Relaxed structures: Fm-3m RbCl(100) on Cmc21 Si2N2O(010)

2 cells of RbCl(100) on 1 of Si2N2O(010), with [011] along [001]; the film is strained by +4.6% and −4.2% in the plane and +0.1% along its normal. The learned potential PET-MAD placed the film on the substrate, for up to three pairs of terminations. DFT then relaxed up to 6 Å on each side of the interface, with the rest of the substrate held and the rest of the film rigid, and the same atoms of each slab alone.

The interface (12 Cl, 28 N, 14 O, 12 Rb and 28 Si atoms), relaxed in r2SCAN+rVV10:
94
Lattice="4.8488 0 0 0 8.8743 0 0 0 50.4" pbc="T T F"
O 2.941 0.002 6.774
N 0.738 1.727 7.317
N 0.739 7.149 7.318
Si 2.283 1.341 7.448
Si 2.285 7.535 7.444
N 3.2 1.956 8.691
N 3.2 6.92 8.69
Si 0.031 1.547 8.825
Si 0.031 7.331 8.826
O 0.117 0.002 9.386
O 2.716 4.438 9.578
Si 2.417 2.892 9.931
Si 2.416 5.984 9.932
N 0.75 2.534 10.059
N 0.75 6.344 10.06
N 3.174 2.513 11.429
N 3.175 6.363 11.428
Si 0 2.872 11.573
Si 0 6.002 11.574
O 0.246 4.437 11.93
O 2.679 0 12.314
Si 2.423 1.568 12.655
Si 2.423 7.306 12.655
N 0.749 1.93 12.802
N 0.749 6.944 12.802
N 3.174 1.93 14.167
N 3.174 6.944 14.167
Si 4.848 1.568 14.315
Si 4.848 7.306 14.315
O 0.255 0 14.655
O 2.679 4.437 15.059
Si 2.423 2.869 15.399
Si 2.423 6.005 15.399
N 0.749 2.507 15.547
N 0.749 6.367 15.547
N 3.174 2.507 16.912
N 3.174 6.367 16.912
Si 4.848 2.869 17.06
Si 4.848 6.005 17.06
O 0.255 4.437 17.4
O 2.679 0 17.804
Si 2.423 1.568 18.144
Si 2.423 7.306 18.144
N 0.749 1.93 18.292
N 0.749 6.944 18.292
N 3.174 1.93 19.657
N 3.174 6.944 19.657
Si 4.848 1.568 19.804
Si 4.848 7.306 19.804
O 0.254 0 20.147
O 2.67 4.437 20.511
Si 2.426 2.876 20.882
Si 2.426 5.998 20.882
N 0.749 2.513 21.037
N 0.749 6.362 21.037
N 3.169 2.549 22.406
N 3.168 6.325 22.406
Si 4.845 2.871 22.542
Si 4.845 6.003 22.541
O 2.438 0 22.936
O 0.266 4.437 22.927
Si 2.433 1.496 23.59
Si 2.433 7.379 23.59
N 0.78 2.002 23.806
N 0.78 6.873 23.806
N 3.162 1.655 25.074
N 3.163 7.219 25.075
Si 4.774 1.477 25.181
Rb 2.462 4.437 25.243
Si 4.774 7.397 25.181
O 0.479 0 25.663
Cl 0.453 2.565 27
Cl 0.453 6.309 26.999
Rb 2.636 0 27.375
Rb 0.221 2.274 30.491
Rb 0.221 6.572 30.49
Cl 2.644 4.423 30.552
Cl 2.648 8.861 30.564
Cl 0.223 2.198 33.781
Rb 2.648 4.416 33.781
Cl 0.223 6.635 33.781
Rb 2.648 8.853 33.781
Rb 0.223 2.198 37.062
Cl 2.648 4.416 37.062
Rb 0.223 6.635 37.062
Cl 2.648 8.853 37.062
Rb 2.655 4.424 40.345
Rb 2.655 8.861 40.345
Cl 0.227 2.205 40.357
Cl 0.227 6.642 40.357
Rb 0.221 2.201 43.598
Cl 2.643 4.42 43.601
Rb 0.221 6.638 43.598
Cl 2.643 8.857 43.601

The strained slab of Fm-3m RbCl(100) alone (12 Cl and 12 Rb atoms), relaxed in r2SCAN+rVV10:
24
Lattice="4.8488 0 0 0 8.8743 0 0 0 30.24" pbc="T T F"
Cl 0.213 2.209 6.94
Rb 2.639 4.428 6.946
Cl 0.214 6.648 6.939
Rb 2.635 8.864 6.958
Rb 0.227 2.203 10.191
Cl 2.65 4.42 10.193
Rb 0.227 6.634 10.192
Cl 2.648 8.857 10.196
Cl 0.225 2.193 13.481
Rb 2.649 4.412 13.481
Cl 0.225 6.631 13.481
Rb 2.649 8.849 13.481
Rb 0.225 2.193 16.763
Cl 2.649 4.412 16.763
Rb 0.225 6.631 16.763
Cl 2.649 8.849 16.763
Rb 2.657 4.42 20.045
Rb 2.657 8.857 20.045
Cl 0.228 2.201 20.057
Cl 0.228 6.638 20.057
Rb 0.222 2.197 23.299
Cl 2.645 4.416 23.301
Rb 0.222 6.634 23.299
Cl 2.645 8.853 23.301

The interface (12 Cl, 28 N, 14 O, 12 Rb and 28 Si atoms), relaxed in r2SCAN+rVV10:
94
Lattice="4.8488 0 0 0 8.8743 0 0 0 50.4" pbc="T T F"
N 3.146 2.575 7.108
O 0.42 4.437 7.093
N 3.148 6.303 7.104
Si 4.65 2.983 7.464
Si 4.651 5.891 7.464
O 2.526 0.001 8.001
Si 2.441 1.605 8.272
Si 2.442 7.27 8.27
N 0.771 2.058 8.489
N 0.772 6.817 8.486
N 3.169 1.896 9.856
N 3.17 6.978 9.856
Si 4.847 1.571 9.984
Si 4.848 7.303 9.981
O 0.305 0 10.225
O 2.665 4.436 10.726
Si 2.427 2.857 11.069
Si 2.427 6.016 11.07
N 0.75 2.496 11.226
N 0.751 6.38 11.226
N 3.174 2.507 12.587
N 3.174 6.367 12.587
Si 4.848 2.869 12.734
Si 4.848 6.005 12.734
O 0.255 4.437 13.075
O 2.679 0 13.478
Si 2.423 1.568 13.819
Si 2.423 7.306 13.819
N 0.749 1.93 13.966
N 0.749 6.944 13.966
N 3.174 1.93 15.331
N 3.174 6.944 15.331
Si 4.848 1.568 15.479
Si 4.848 7.306 15.479
O 0.255 0 15.819
O 2.679 4.437 16.223
Si 2.423 2.869 16.564
Si 2.423 6.005 16.564
N 0.749 2.507 16.711
N 0.749 6.367 16.711
N 3.174 2.507 18.076
N 3.174 6.367 18.076
Si 4.848 2.869 18.224
Si 4.848 6.005 18.224
O 0.255 4.437 18.564
O 2.679 0 18.968
Si 2.423 1.568 19.308
Si 2.423 7.306 19.308
N 0.749 1.93 19.456
N 0.749 6.944 19.456
N 3.172 1.94 20.824
N 3.172 6.934 20.824
Si 0 1.573 20.969
Si 0 7.301 20.968
O 0.249 0 21.315
O 2.727 4.437 21.839
Si 2.423 2.858 22.08
Si 2.423 6.016 22.08
N 0.742 2.536 22.178
N 0.742 6.337 22.178
N 3.188 2.391 23.584
N 3.188 6.482 23.584
Si 0.014 2.817 23.733
Si 0.014 6.055 23.733
O 0.112 4.436 24.041
Si 2.314 1.571 24.797
Si 2.313 7.301 24.796
N 0.736 1.944 24.951
N 0.736 6.929 24.951
O 2.752 8.873 25.012
Rb 0.629 4.435 26.754
Cl 3.012 2.28 26.877
Cl 3.012 6.591 26.877
Rb 0.309 8.872 26.963
Rb 2.829 2.189 30.19
Cl 0.406 4.401 30.152
Rb 2.829 6.613 30.19
Cl 0.407 8.838 30.238
Cl 2.826 2.172 33.453
Rb 0.402 4.39 33.453
Cl 2.826 6.609 33.453
Rb 0.402 8.828 33.453
Rb 2.826 2.172 36.735
Cl 0.402 4.39 36.735
Rb 2.826 6.609 36.735
Cl 0.402 8.828 36.735
Cl 2.83 2.179 40.029
Rb 0.41 4.398 40.018
Cl 2.83 6.616 40.029
Rb 0.41 8.835 40.018
Rb 2.824 2.175 43.271
Cl 0.398 4.394 43.273
Rb 2.824 6.612 43.271
Cl 0.398 8.831 43.273
